Relaxed structures from a DFT study of these cases:
- (tert-butyl)phosphine adsorbed on dried amorphous SiO2, with strained, exposed Si and 1.4 free OH per nm²
- the reaction PH2(tBu) → C4H10P* + H* (by P-H scission, with the H going to the surface's O, opening one of the surface's Si-O bonds; PH2(tBu) = (tert-butyl)phosphine) on dried amorphous SiO2, with strained, exposed Si and 1.4 free OH per nm²
- the reaction PH2(tBu) → PH(tBu)* + H* (opening one of the surface's Si-O bonds; PH2(tBu) = (tert-butyl)phosphine) on dried amorphous SiO2, with strained, exposed Si and 1.4 free OH per nm²
- the reaction PH2(tBu) → PH2* + tBu* (opening one of the surface's Si-O bonds; PH2(tBu) = (tert-butyl)phosphine) on dried amorphous SiO2, with strained, exposed Si and 1.4 free OH per nm²

They can include metastable forms and reference structures, such as a clean host or a free molecule. Learned potentials proposed many of the starting structures, and made any amorphous part.

A slab (C4H19O58PSi29), relaxed in r2SCAN+rVV10 with the first 34 atoms held:
111
Lattice="12.0481 0 0 -0.1842 12.0409 0 0 0 30" pbc="T T F"
H 6.495 8.504 6
H 1.397 2.37 6.221
H 5.891 4.253 6.189
H 11.44 11.547 6.236
O 0.269 11.59 6.618
O 0.771 2.226 6.933
O 8.161 3.645 7.092
H 10.634 4.226 7.212
Si 6.606 3.958 7.436
Si 6.571 8.685 7.449
Si 0.771 0.764 7.654
O 7.192 10.182 7.744
H 2.94 4.14 7.884
Si 9.444 3.98 8.027
O 5.941 2.668 8.148
O 7.549 7.546 8.092
O 5.076 8.57 8.086
O 2.237 0.405 8.21
O 6.488 5.182 8.481
O 9.145 0.083 8.704
O 11.695 0.874 8.784
O 9.067 5.368 8.81
O 3.884 10.753 8.875
O 9.703 2.679 8.951
Si 7.654 6.183 8.968
Si 7.948 10.878 9
Si 3.326 0.06 9.346
Si 10.2 1.178 9.301
Si 4.285 9.267 9.312
O 8.806 9.659 9.647
O 2.968 8.441 9.835
O 6.863 11.426 10.101
O 5.329 9.28 10.562
O 2.308 11.819 10.685
Si 2.99 4.278 9.367
O 3.06 5.872 9.543
Si 5.358 2.496 9.632
O 4.486 1.14 9.657
O 4.355 3.691 10.016
O 1.763 3.613 10.223
O 7.375 6.421 10.544
O 6.67 2.611 10.564
Si 2.87 7.041 10.612
O 10.404 1.042 10.88
Si 9.164 9.517 11.243
O 1.422 6.806 11.31
O 10.645 10.069 11.545
O 9.195 3.19 11.711
O 4.112 7.12 11.665
Si 7.11 11.611 11.69
Si 7.71 2.535 11.778
Si 1.364 3.282 11.775
O 9.028 7.995 11.772
O 11.817 3.073 11.886
O 8.066 0.962 11.975
Si 10.471 2.19 12.022
Si 7.739 7.033 11.992
Si 5.052 8.426 11.954
O 8.067 10.377 12.079
Si 2.04 0.276 12.163
O 2.114 1.913 12.26
O 0.328 11.876 12.449
O 6.469 7.909 12.526
O 1.752 4.597 12.693
O 5.833 11.791 12.679
Si 1.196 6.138 12.773
Si 11.361 10.674 12.875
O 4.293 9.363 13.021
O 6.992 3.118 13.077
O 8.058 5.919 13.114
O 11.721 6.117 13.344
O 2.828 11.624 13.269
O 10.39 1.438 13.432
O 0.306 9.489 13.407
O 1.948 7.225 13.754
O 10.208 11.117 13.935
Si 3.612 10.422 14.033
Si 6.284 0.032 14.303
Si 9.405 0.453 14.395
Si 1.205 8.559 14.372
O 7.699 11.667 14.49
Si 7.373 2.739 14.612
Si 8.192 5.729 14.732
H 0.582 0.668 14.902
O 6.169 1.583 14.88
Si 11.35 6.385 14.925
O 2.46 9.536 14.873
O 4.848 11.14 14.895
O 8.7 1.923 14.977
O 9.755 6.133 15.096
O 7.66 4.249 15.225
H 7.175 7.656 15.214
O 0.034 7.84 15.327
O 7.218 6.752 15.531
H 11.4 2.677 15.801
C 0.857 0.372 15.915
O -0.011 5.281 15.906
H 0.791 11.328 15.947
H 1.828 0.819 16.144
H 0.883 5.486 16.189
P 10.251 0.109 16.53
C 11.708 2.386 16.805
H 10.207 10.781 16.819
C 11.879 0.872 16.934
H 0.621 2.863 17.008
H 10.979 2.785 17.514
H 9.394 0.542 17.559
C 0.237 0.478 18.355
H 0.172 11.439 18.458
H 1.199 0.944 18.586
H 11.56 0.823 19.094

A slab (C4H19O58PSi29), relaxed in r2SCAN+rVV10 with the first 34 atoms held:
111
Lattice="12.0481 0 0 -0.1842 12.0409 0 0 0 30" pbc="T T F"
H 6.495 8.504 6
H 1.397 2.37 6.221
H 5.891 4.253 6.189
H 11.44 11.547 6.236
O 0.269 11.59 6.618
O 0.771 2.226 6.933
O 8.161 3.645 7.092
H 10.634 4.226 7.212
Si 6.606 3.958 7.436
Si 6.571 8.685 7.449
Si 0.771 0.764 7.654
O 7.192 10.182 7.744
H 2.94 4.14 7.884
Si 9.444 3.98 8.027
O 5.941 2.668 8.148
O 7.549 7.546 8.092
O 5.076 8.57 8.086
O 2.237 0.405 8.21
O 6.488 5.182 8.481
O 9.145 0.083 8.704
O 11.695 0.874 8.784
O 9.067 5.368 8.81
O 3.884 10.753 8.875
O 9.703 2.679 8.951
Si 7.654 6.183 8.968
Si 7.948 10.878 9
Si 3.326 0.06 9.346
Si 10.2 1.178 9.301
Si 4.285 9.267 9.312
O 8.806 9.659 9.647
O 2.968 8.441 9.835
O 6.863 11.426 10.101
O 5.329 9.28 10.562
O 2.308 11.819 10.685
Si 2.977 4.293 9.356
O 3.062 5.885 9.528
Si 5.34 2.506 9.635
O 4.484 1.142 9.652
O 4.334 3.699 10.006
O 1.745 3.635 10.205
O 6.591 2.644 10.649
O 7.391 6.404 10.552
Si 2.86 7.043 10.607
O 10.458 1.071 10.869
O 1.402 6.812 11.277
Si 9.114 9.524 11.275
O 9.168 3.24 11.549
O 4.096 7.121 11.668
O 10.53 10.163 11.722
Si 7.072 11.618 11.681
Si 7.732 2.515 11.762
Si 1.365 3.321 11.764
O 9.015 7.994 11.784
O 8.11 0.936 11.865
Si 10.455 2.289 11.925
O 11.808 3.149 11.873
Si 7.739 7.005 12.013
Si 5.051 8.419 11.955
O 7.959 10.336 12.083
Si 2.032 0.296 12.163
O 2.098 1.937 12.235
O 6.456 7.87 12.525
O 0.314 11.918 12.493
O 5.795 11.91 12.647
O 1.765 4.635 12.67
Si 1.189 6.176 12.758
O 4.315 9.386 13.012
Si 11.345 10.756 13.004
O 8.063 5.891 13.143
O 7.212 2.968 13.196
O 10.215 1.576 13.333
O 11.726 6.141 13.339
O 2.828 11.639 13.257
O 0.245 9.557 13.54
O 1.943 7.297 13.696
Si 3.61 10.434 14.024
O 10.263 11.313 14.142
Si 9.338 0.506 14.229
Si 6.27 0.063 14.279
O 7.701 11.691 14.323
H 3.479 4.781 14.443
Si 1.202 8.579 14.418
H 4.833 3.678 14.589
Si 7.548 2.641 14.754
Si 8.272 5.684 14.761
Si 11.405 6.356 14.948
O 2.476 9.556 14.871
O 4.858 11.163 14.869
O 6.266 1.56 14.986
C 4.357 4.55 15.047
H 5.048 5.394 14.996
O 9.793 6.182 15.095
O 8.822 1.727 15.244
O 7.872 4.162 15.271
O 0.082 7.806 15.364
H 7.337 7.56 15.532
O 7.235 6.609 15.601
O 0.024 5.2 15.848
H 2.168 3.142 15.898
H 3.606 2.133 16.128
H 0.879 5.426 16.272
C 3.056 2.995 16.517
C 3.97 4.225 16.493
H 5.729 3.087 17.007
P 2.97 5.673 17.118
H 3.959 6.687 17.066
H 5.9 4.827 17.301
C 5.208 3.985 17.353
H 2.73 2.755 17.532
H 4.939 3.818 18.398
H 3.079 5.458 18.515

A slab (C4H19O58PSi29), relaxed in r2SCAN+rVV10 with the first 34 atoms held:
111
Lattice="12.0481 0 0 -0.1842 12.0409 0 0 0 30" pbc="T T F"
H 6.495 8.504 6
H 1.397 2.37 6.221
H 5.891 4.253 6.189
H 11.44 11.547 6.236
O 0.269 11.59 6.618
O 0.771 2.226 6.933
O 8.161 3.645 7.092
H 10.634 4.226 7.212
Si 6.606 3.958 7.436
Si 6.571 8.685 7.449
Si 0.771 0.764 7.654
O 7.192 10.182 7.744
H 2.94 4.14 7.884
Si 9.444 3.98 8.027
O 5.941 2.668 8.148
O 7.549 7.546 8.092
O 5.076 8.57 8.086
O 2.237 0.405 8.21
O 6.488 5.182 8.481
O 9.145 0.083 8.704
O 11.695 0.874 8.784
O 9.067 5.368 8.81
O 3.884 10.753 8.875
O 9.703 2.679 8.951
Si 7.654 6.183 8.968
Si 7.948 10.878 9
Si 3.326 0.06 9.346
Si 10.2 1.178 9.301
Si 4.285 9.267 9.312
O 8.806 9.659 9.647
O 2.968 8.441 9.835
O 6.863 11.426 10.101
O 5.329 9.28 10.562
O 2.308 11.819 10.685
Si 2.991 4.279 9.364
O 3.066 5.873 9.536
Si 5.357 2.495 9.632
O 4.486 1.139 9.657
O 4.354 3.69 10.017
O 1.762 3.615 10.219
O 7.38 6.418 10.546
O 6.67 2.609 10.562
Si 2.866 7.039 10.607
O 10.41 1.046 10.882
Si 9.16 9.515 11.245
O 1.418 6.795 11.297
O 10.643 10.064 11.546
O 9.196 3.194 11.702
O 4.104 7.119 11.665
Si 7.108 11.611 11.689
Si 7.714 2.534 11.772
Si 1.369 3.287 11.772
O 9.022 7.994 11.775
O 11.82 3.08 11.893
O 8.072 0.961 11.971
Si 10.472 2.197 12.019
Si 7.735 7.032 11.999
Si 5.046 8.425 11.952
O 8.062 10.376 12.078
Si 2.037 0.279 12.16
O 2.114 1.916 12.257
O 0.322 11.884 12.443
O 6.454 7.892 12.526
O 1.763 4.6 12.688
O 5.826 11.803 12.67
Si 1.204 6.141 12.77
Si 11.359 10.68 12.871
O 4.289 9.365 13.019
O 6.999 3.112 13.074
O 8.052 5.911 13.12
O 11.729 6.111 13.338
O 2.819 11.626 13.269
O 10.38 1.463 13.44
O 0.301 9.506 13.425
O 1.951 7.247 13.729
O 10.201 11.137 13.92
Si 3.607 10.424 14.032
Si 6.274 0.039 14.295
Si 9.391 0.46 14.387
Si 1.204 8.56 14.375
O 7.69 11.684 14.473
Si 7.369 2.742 14.613
Si 8.225 5.737 14.735
H 0.499 0.781 14.906
O 6.163 1.589 14.878
Si 11.384 6.375 14.926
O 2.46 9.54 14.877
O 4.841 11.148 14.89
O 8.697 1.93 15
O 9.79 6.075 15.109
O 7.64 4.26 15.216
O 0.034 7.834 15.322
H 6.472 6.961 15.375
O 7.411 6.878 15.551
C 0.802 0.442 15.898
H 11.835 4.451 15.939
O 0.14 5.341 15.891
H 0.79 11.406 15.863
H 11.182 2.63 15.952
H 1.753 0.921 16.144
P 10.211 0.025 16.518
H 10.201 10.687 16.733
C 11.565 2.332 16.933
C 11.814 0.82 16.96
H 0.463 2.843 17.131
H 9.346 0.386 17.569
H 10.843 2.645 17.69
C 0.214 0.362 18.347
H 0.215 11.328 18.371
H 1.147 0.869 18.604
H 11.524 0.607 19.113

A slab (C4H19O58PSi29), relaxed in r2SCAN+rVV10 with the first 34 atoms held:
111
Lattice="12.0481 0 0 -0.1842 12.0409 0 0 0 30" pbc="T T F"
H 6.495 8.504 6
H 1.397 2.37 6.221
H 5.891 4.253 6.189
H 11.44 11.547 6.236
O 0.269 11.59 6.618
O 0.771 2.226 6.933
O 8.161 3.645 7.092
H 10.634 4.226 7.212
Si 6.606 3.958 7.436
Si 6.571 8.685 7.449
Si 0.771 0.764 7.654
O 7.192 10.182 7.744
H 2.94 4.14 7.884
Si 9.444 3.98 8.027
O 5.941 2.668 8.148
O 7.549 7.546 8.092
O 5.076 8.57 8.086
O 2.237 0.405 8.21
O 6.488 5.182 8.481
O 9.145 0.083 8.704
O 11.695 0.874 8.784
O 9.067 5.368 8.81
O 3.884 10.753 8.875
O 9.703 2.679 8.951
Si 7.654 6.183 8.968
Si 7.948 10.878 9
Si 3.326 0.06 9.346
Si 10.2 1.178 9.301
Si 4.285 9.267 9.312
O 8.806 9.659 9.647
O 2.968 8.441 9.835
O 6.863 11.426 10.101
O 5.329 9.28 10.562
O 2.308 11.819 10.685
Si 2.979 4.296 9.357
O 3.071 5.888 9.523
Si 5.341 2.506 9.635
O 4.484 1.142 9.653
O 4.335 3.698 10.005
O 1.747 3.647 10.214
O 6.594 2.642 10.647
O 7.395 6.404 10.553
Si 2.865 7.041 10.608
O 10.463 1.077 10.869
O 1.413 6.796 11.285
Si 9.111 9.526 11.275
O 9.171 3.244 11.545
O 4.101 7.122 11.667
O 10.526 10.17 11.718
Si 7.07 11.622 11.681
Si 7.735 2.517 11.76
Si 1.373 3.327 11.772
O 9.017 7.997 11.785
O 8.115 0.937 11.862
Si 10.458 2.296 11.923
O 11.815 3.152 11.885
Si 7.743 7.005 12.014
Si 5.054 8.419 11.955
O 7.955 10.338 12.084
Si 2.031 0.297 12.159
O 2.102 1.937 12.232
O 6.459 7.872 12.525
O 0.309 11.926 12.486
O 5.792 11.924 12.644
O 1.782 4.629 12.691
Si 1.205 6.171 12.774
O 4.315 9.39 13.009
Si 11.341 10.764 12.998
O 8.074 5.895 13.146
O 7.216 2.969 13.194
O 10.21 1.584 13.332
O 11.736 6.125 13.346
O 2.824 11.642 13.257
O 0.247 9.572 13.533
O 1.941 7.311 13.697
Si 3.61 10.435 14.022
O 10.258 11.321 14.136
Si 9.329 0.512 14.223
Si 6.262 0.076 14.278
O 7.694 11.701 14.319
Si 1.196 8.589 14.416
H 0.703 1.266 14.792
H 3.2 2.343 14.827
Si 7.541 2.645 14.754
Si 8.269 5.687 14.767
O 2.472 9.565 14.869
O 4.857 11.168 14.864
O 6.26 1.571 14.99
Si 11.415 6.365 14.952
O 9.803 6.156 15.106
O 8.819 1.732 15.243
O 7.856 4.164 15.278
O 0.061 7.827 15.352
H 2.708 3.885 15.549
H 7.296 7.563 15.5
O 7.234 6.611 15.599
C 3.06 2.875 15.771
H -0.024 4.36 15.801
P 0.427 2.15 15.864
O 0.159 5.319 15.885
H 2.631 0.143 16.026
H 4.039 2.954 16.252
H 11.794 1.181 16.648
C 2.095 2.132 16.702
C 2.589 0.712 16.956
H 3.597 0.732 17.381
H 1.936 0.178 17.649
H 1.613 3.92 17.856
C 1.952 2.896 18.021
H 2.924 2.939 18.523
H 1.25 2.402 18.696

A slab (C4H19O58PSi29), relaxed in r2SCAN+rVV10 with the first 34 atoms held:
111
Lattice="12.0481 0 0 -0.1842 12.0409 0 0 0 30" pbc="T T F"
H 6.495 8.504 6
H 1.397 2.37 6.221
H 5.891 4.253 6.189
H 11.44 11.547 6.236
O 0.269 11.59 6.618
O 0.771 2.226 6.933
O 8.161 3.645 7.092
H 10.634 4.226 7.212
Si 6.606 3.958 7.436
Si 6.571 8.685 7.449
Si 0.771 0.764 7.654
O 7.192 10.182 7.744
H 2.94 4.14 7.884
Si 9.444 3.98 8.027
O 5.941 2.668 8.148
O 7.549 7.546 8.092
O 5.076 8.57 8.086
O 2.237 0.405 8.21
O 6.488 5.182 8.481
O 9.145 0.083 8.704
O 11.695 0.874 8.784
O 9.067 5.368 8.81
O 3.884 10.753 8.875
O 9.703 2.679 8.951
Si 7.654 6.183 8.968
Si 7.948 10.878 9
Si 3.326 0.06 9.346
Si 10.2 1.178 9.301
Si 4.285 9.267 9.312
O 8.806 9.659 9.647
O 2.968 8.441 9.835
O 6.863 11.426 10.101
O 5.329 9.28 10.562
O 2.308 11.819 10.685
Si 2.989 4.278 9.366
O 3.06 5.873 9.542
Si 5.356 2.497 9.632
O 4.486 1.14 9.657
O 4.353 3.691 10.016
O 1.761 3.615 10.222
O 7.376 6.421 10.544
O 6.667 2.614 10.567
Si 2.87 7.041 10.611
O 10.405 1.042 10.881
Si 9.165 9.517 11.243
O 1.422 6.807 11.308
O 10.646 10.067 11.545
O 9.195 3.192 11.705
O 4.112 7.119 11.665
Si 7.11 11.611 11.69
Si 7.711 2.536 11.777
Si 1.364 3.283 11.774
O 9.028 7.996 11.772
O 11.816 3.073 11.887
O 8.066 0.963 11.972
Si 10.469 2.192 12.02
Si 7.739 7.033 11.992
Si 5.051 8.426 11.954
O 8.068 10.378 12.079
Si 2.04 0.277 12.163
O 2.114 1.914 12.259
O 0.328 11.877 12.447
O 6.469 7.909 12.526
O 1.752 4.599 12.691
O 5.833 11.791 12.679
Si 1.196 6.14 12.771
Si 11.362 10.676 12.873
O 4.292 9.363 13.021
O 6.999 3.116 13.082
O 8.059 5.919 13.115
O 11.72 6.119 13.34
O 2.828 11.626 13.269
O 10.381 1.445 13.433
O 0.304 9.492 13.411
O 1.947 7.227 13.752
O 10.208 11.122 13.931
Si 3.612 10.423 14.033
Si 6.284 0.033 14.302
Si 9.404 0.456 14.399
Si 1.204 8.559 14.373
O 7.7 11.669 14.488
Si 7.377 2.737 14.617
Si 8.194 5.729 14.733
H 0.516 0.918 14.867
O 6.17 1.583 14.881
Si 11.352 6.382 14.922
O 2.459 9.538 14.873
O 4.848 11.14 14.895
O 8.7 1.92 14.994
O 9.757 6.131 15.097
O 7.662 4.249 15.228
H 7.188 7.659 15.222
O 0.036 7.837 15.327
O 7.222 6.752 15.533
H 0.819 11.494 15.744
C 0.84 0.53 15.833
O -0.004 5.273 15.896
H 11.272 2.76 16.016
H 1.801 0.989 16.078
H 0.888 5.479 16.179
P 10.271 0.082 16.521
H 10.26 10.748 16.762
C 11.883 0.873 16.936
C 11.637 2.382 16.971
H 0.534 2.885 17.184
H 9.417 0.462 17.573
H 10.923 2.665 17.747
C 0.318 0.359 18.292
H 0.324 11.325 18.272
H 1.256 0.861 18.544
H 11.648 0.573 19.086

A slab (C4H19O58PSi29), relaxed in r2SCAN+rVV10 with the first 34 atoms held:
111
Lattice="12.0481 0 0 -0.1842 12.0409 0 0 0 30" pbc="T T F"
H 6.495 8.504 6
H 1.397 2.37 6.221
H 5.891 4.253 6.189
H 11.44 11.547 6.236
O 0.269 11.59 6.618
O 0.771 2.226 6.933
O 8.161 3.645 7.092
H 10.634 4.226 7.212
Si 6.606 3.958 7.436
Si 6.571 8.685 7.449
Si 0.771 0.764 7.654
O 7.192 10.182 7.744
H 2.94 4.14 7.884
Si 9.444 3.98 8.027
O 5.941 2.668 8.148
O 7.549 7.546 8.092
O 5.076 8.57 8.086
O 2.237 0.405 8.21
O 6.488 5.182 8.481
O 9.145 0.083 8.704
O 11.695 0.874 8.784
O 9.067 5.368 8.81
O 3.884 10.753 8.875
O 9.703 2.679 8.951
Si 7.654 6.183 8.968
Si 7.948 10.878 9
Si 3.326 0.06 9.346
Si 10.2 1.178 9.301
Si 4.285 9.267 9.312
O 8.806 9.659 9.647
O 2.968 8.441 9.835
O 6.863 11.426 10.101
O 5.329 9.28 10.562
O 2.308 11.819 10.685
Si 2.93 4.265 9.382
Si 5.341 2.513 9.627
O 3.026 5.859 9.573
O 4.499 1.134 9.661
O 4.296 3.667 10.02
O 1.69 3.592 10.241
O 6.674 2.728 10.518
O 7.401 6.458 10.539
Si 2.88 7.044 10.638
O 10.357 0.993 10.885
Si 9.241 9.567 11.224
O 1.472 6.773 11.394
O 10.788 9.992 11.396
O 4.138 7.139 11.673
Si 7.146 11.659 11.686
Si 7.682 2.642 11.757
Si 1.325 3.213 11.8
O 9.222 3.176 11.793
O 9.054 8.064 11.784
O 7.963 1.07 11.954
O 11.801 2.89 12.035
Si 7.759 7.106 11.971
Si 5.067 8.452 11.962
Si 10.405 2.062 12.096
O 8.244 10.537 12.078
Si 2.08 0.26 12.168
O 2.145 1.884 12.259
O 0.382 11.789 12.424
O 6.506 7.99 12.501
O 1.732 4.507 12.72
Si 11.707 10.362 12.677
O 5.862 11.771 12.685
Si 1.249 6.059 12.837
O 0.815 9.24 12.923
O 6.929 3.325 12.991
O 4.336 9.39 13.043
O 8.064 5.998 13.094
O 2.873 11.64 13.271
O 11.756 6.082 13.366
O 10.202 1.194 13.467
O 2.062 7.046 13.872
O 10.741 10.446 13.98
Si 3.652 10.451 14.047
Si 6.213 0.179 14.282
Si 1.384 8.486 14.254
Si 7.187 3.014 14.556
O 7.628 11.923 14.58
Si 9.184 0.835 14.721
Si 8.139 5.93 14.718
H 10.866 9.792 14.677
H 0.498 0.735 14.764
O 6.061 1.769 14.762
Si 11.338 6.52 14.894
O 2.518 9.527 14.865
O 4.838 11.246 14.908
O 8.576 2.33 15.001
O 9.729 6.274 15.062
O -0.003 8.038 15.086
O 7.411 4.52 15.187
O 7.248 7.043 15.479
H 7.581 7.942 15.516
H 11.274 2.75 15.562
C 0.796 0.554 15.797
H 0.832 11.531 15.911
H 1.718 1.111 15.992
O 0.045 5.646 16.026
H 11.715 4.795 16.261
P 10.035 11.983 16.487
C 11.514 2.505 16.601
C 11.756 1.007 16.771
H 0.384 3.037 16.878
H 10.698 2.856 17.237
H 9.35 0.646 17.369
C 0.148 0.72 18.21
H 1.073 1.263 18.425
H 0.153 11.697 18.362
H 11.441 1.039 18.932

A slab (H8O58Si29), relaxed in r2SCAN+rVV10 with the first 34 atoms held:
95
Lattice="12.0481 0 0 -0.1842 12.0409 0 0 0 30" pbc="T T F"
H 6.495 8.504 6
H 1.397 2.37 6.221
H 5.891 4.253 6.189
H 11.44 11.547 6.236
O 0.269 11.59 6.618
O 0.771 2.226 6.933
O 8.161 3.645 7.092
H 10.634 4.226 7.212
Si 6.606 3.958 7.436
Si 6.571 8.685 7.449
Si 0.771 0.764 7.654
O 7.192 10.182 7.744
H 2.94 4.14 7.884
Si 9.444 3.98 8.027
O 5.941 2.668 8.148
O 7.549 7.546 8.092
O 5.076 8.57 8.086
O 2.237 0.405 8.21
O 6.488 5.182 8.481
O 9.145 0.083 8.704
O 11.695 0.874 8.784
O 9.067 5.368 8.81
O 3.884 10.753 8.875
O 9.703 2.679 8.951
Si 7.654 6.183 8.968
Si 7.948 10.878 9
Si 3.326 0.06 9.346
Si 10.2 1.178 9.301
Si 4.285 9.267 9.312
O 8.806 9.659 9.647
O 2.968 8.441 9.835
O 6.863 11.426 10.101
O 5.329 9.28 10.562
O 2.308 11.819 10.685
Si 2.977 4.293 9.356
O 3.062 5.885 9.526
Si 5.341 2.506 9.634
O 4.483 1.143 9.652
O 4.334 3.699 10.005
O 1.746 3.639 10.208
O 6.593 2.649 10.646
O 7.395 6.402 10.553
Si 2.861 7.042 10.605
O 10.469 1.079 10.869
O 1.405 6.807 11.282
Si 9.108 9.526 11.279
O 9.172 3.247 11.541
O 4.093 7.123 11.669
O 10.523 10.165 11.731
Si 7.071 11.624 11.681
O 8.117 0.939 11.846
Si 7.737 2.517 11.753
Si 1.37 3.321 11.767
O 9.014 7.994 11.786
Si 10.459 2.299 11.923
O 11.812 3.163 11.881
Si 7.742 7.003 12.016
Si 5.053 8.418 11.953
O 7.95 10.336 12.084
Si 2.029 0.292 12.162
O 2.093 1.932 12.231
O 6.449 7.854 12.525
O 0.315 11.906 12.499
O 5.794 11.928 12.644
O 1.79 4.63 12.678
Si 1.208 6.167 12.762
O 4.319 9.383 13.015
Si 11.334 10.758 13.014
O 8.068 5.881 13.142
O 7.219 2.966 13.189
O 10.213 1.59 13.332
O 2.827 11.635 13.253
O 11.748 6.117 13.356
O 0.222 9.548 13.561
O 1.95 7.297 13.699
Si 3.616 10.438 14.021
O 10.261 11.33 14.149
Si 9.336 0.524 14.233
Si 6.264 0.081 14.278
O 7.698 11.72 14.311
Si 1.204 8.58 14.417
Si 7.536 2.648 14.751
Si 8.283 5.694 14.762
O 2.477 9.556 14.867
O 4.857 11.173 14.864
O 6.255 1.577 14.989
Si 11.419 6.341 14.956
O 9.821 6.116 15.111
O 8.82 1.75 15.244
O 7.815 4.179 15.272
O 0.109 7.78 15.382
H 6.444 6.718 15.518
O 7.398 6.771 15.585
O 0.052 5.182 15.867
H 0.871 5.4 16.314

A slab (C4H19O58PSi29), relaxed in r2SCAN+rVV10 with the first 34 atoms held:
111
Lattice="12.0481 0 0 -0.1842 12.0409 0 0 0 30" pbc="T T F"
H 6.495 8.504 6
H 1.397 2.37 6.221
H 5.891 4.253 6.189
H 11.44 11.547 6.236
O 0.269 11.59 6.618
O 0.771 2.226 6.933
O 8.161 3.645 7.092
H 10.634 4.226 7.212
Si 6.606 3.958 7.436
Si 6.571 8.685 7.449
Si 0.771 0.764 7.654
O 7.192 10.182 7.744
H 2.94 4.14 7.884
Si 9.444 3.98 8.027
O 5.941 2.668 8.148
O 7.549 7.546 8.092
O 5.076 8.57 8.086
O 2.237 0.405 8.21
O 6.488 5.182 8.481
O 9.145 0.083 8.704
O 11.695 0.874 8.784
O 9.067 5.368 8.81
O 3.884 10.753 8.875
O 9.703 2.679 8.951
Si 7.654 6.183 8.968
Si 7.948 10.878 9
Si 3.326 0.06 9.346
Si 10.2 1.178 9.301
Si 4.285 9.267 9.312
O 8.806 9.659 9.647
O 2.968 8.441 9.835
O 6.863 11.426 10.101
O 5.329 9.28 10.562
O 2.308 11.819 10.685
Si 2.942 4.256 9.381
Si 5.346 2.51 9.624
O 3.023 5.852 9.572
O 4.497 1.135 9.663
O 4.313 3.673 10.022
O 1.714 3.559 10.23
O 6.698 2.709 10.482
O 7.39 6.428 10.543
Si 2.886 7.041 10.631
O 10.359 1.011 10.889
Si 9.259 9.558 11.207
O 1.48 6.784 11.394
O 10.81 9.943 11.427
Si 7.678 2.661 11.743
O 4.15 7.134 11.66
O 9.049 8.047 11.718
Si 7.175 11.672 11.683
Si 1.339 3.196 11.791
O 9.214 3.201 11.79
O 7.964 1.091 11.961
O 11.803 2.928 11.997
Si 7.781 7.079 11.966
Si 5.086 8.439 11.957
Si 10.41 2.097 12.092
O 8.285 10.556 12.055
Si 2.077 0.22 12.187
O 2.116 1.848 12.274
O 6.514 7.943 12.511
O 0.397 11.722 12.512
O 1.786 4.495 12.69
O 5.927 11.739 12.724
Si 1.294 6.044 12.828
Si 11.645 10.337 12.762
O 6.858 3.376 12.922
O 8.156 5.997 13.093
O 0.692 9.18 13.097
O 4.387 9.367 13.068
O 2.904 11.601 13.266
O 11.816 6.045 13.39
O 10.242 1.252 13.473
O 2.134 7.02 13.857
O 10.593 10.477 13.995
H 9.864 8.252 14.067
Si 3.694 10.433 14.065
H 8.41 9.639 14.241
Si 6.274 0.189 14.308
Si 1.411 8.419 14.344
Si 7.119 3.074 14.488
O 7.703 12.02 14.648
O 6.049 1.792 14.729
Si 8.247 5.887 14.717
Si 9.24 0.995 14.763
O 8.547 2.467 14.853
P 9.655 9.402 14.872
O 2.569 9.486 14.881
O 4.885 11.243 14.919
Si 11.438 6.337 14.963
O 7.306 4.582 15.146
O 9.839 6.011 15.12
O 0.162 7.815 15.272
H 6.679 7.34 15.366
H 0.109 0.346 15.476
O 7.622 7.19 15.459
H 11.171 2.762 16.021
O 0.069 5.277 15.988
C 11.538 0.035 16.321
H 0.936 5.505 16.328
H 11.21 10.999 16.269
C 10.211 0.805 16.37
C 10.567 2.255 16.776
H 9.687 2.868 16.965
H 0.045 0.246 17.241
H 8.866 11.202 17.233
C 9.301 0.201 17.45
H 8.368 0.762 17.556
H 11.159 2.217 17.696
H 9.814 0.231 18.416
